Relaxed surfaces of MgSnO3 (R3c)

Miller indices refer to the conventional cell with roughly a = 5.2 Å, c = 14.1 Å. A slab's termination, or an adsorbate's site, needn't be the most stable one. Unless it was free, the lattice is the bulk crystal's, which may come from another functional.

A (10-14) slab (16 Mg, 48 O and 16 Sn atoms), relaxed in r2SCAN with the first 36 atoms held:
80
Lattice="7.6479 0 0 0 10.4768 0 0 0 25.4244" pbc="T T F"
O 2.496 0.809 10.748
O 6.32 4.43 10.748
O 2.496 6.047 10.748
O 6.32 9.668 10.748
Mg 0.504 0 11.113
Mg 4.328 0 11.113
Mg 0.504 5.238 11.113
Mg 4.328 5.238 11.113
Sn 2.064 2.619 11.569
Sn 5.888 2.619 11.569
Sn 2.064 7.858 11.569
Sn 5.888 7.858 11.569
O 0.103 1.853 11.855
O 3.927 3.385 11.855
O 0.103 7.091 11.855
O 3.927 8.624 11.855
O 5.034 1.044 12.712
O 1.21 4.194 12.712
O 5.034 6.283 12.712
O 1.21 9.432 12.712
O 2.26 1.811 13.524
O 6.084 3.428 13.524
O 2.26 7.049 13.524
O 6.084 8.666 13.524
Mg 0.268 2.619 13.889
Mg 4.092 2.619 13.889
Mg 0.268 7.858 13.889
Mg 4.092 7.858 13.889
Sn 1.828 0 14.345
Sn 5.652 0 14.345
Sn 1.828 5.238 14.345
Sn 5.652 5.238 14.345
O 7.515 0.766 14.631
O 3.691 4.472 14.631
O 7.515 6.005 14.631
O 3.691 9.711 14.631
O 5.525 1.06 7.257
O 1.701 9.417 7.257
O 6.64 3.56 7.876
O 2.816 6.917 7.876
O 2.578 2.001 8.041
O 6.402 8.476 8.041
Mg 4.57 2.472 8.203
Mg 0.746 8.005 8.203
Mg 0.631 2.53 8.364
Mg 4.455 7.947 8.364
Sn 2.302 0.112 8.676
Sn 6.126 10.365 8.676
O 4.186 4.433 8.921
Sn 6.177 5.153 8.854
Sn 2.353 5.324 8.854
O 0.362 6.044 8.921
O 0.29 0.749 9.127
O 4.114 9.727 9.127
O 1.417 3.747 9.914
O 5.241 6.73 9.914
O 5.259 1.603 9.994
O 1.435 8.874 9.994
O 4.776 1.506 15.544
O 1.008 3.632 15.461
O 4.832 6.845 15.461
O 0.952 8.971 15.544
O 5.91 4.474 16.334
O 2.086 6.002 16.334
O 1.962 0.817 16.514
O 5.786 9.66 16.514
Mg 7.616 0.063 16.568
Mg 3.792 10.414 16.568
Mg 3.903 5.201 16.858
Mg 0.079 5.276 16.858
Sn 5.523 2.669 17.017
Sn 1.7 7.808 17.017
Sn 1.58 2.724 17.184
Sn 5.404 7.753 17.184
O 7.184 1.73 17.486
O 3.644 3.208 17.513
O 7.468 7.269 17.513
O 3.36 8.747 17.486
O 0.86 4.137 18.244
O 4.684 6.339 18.244
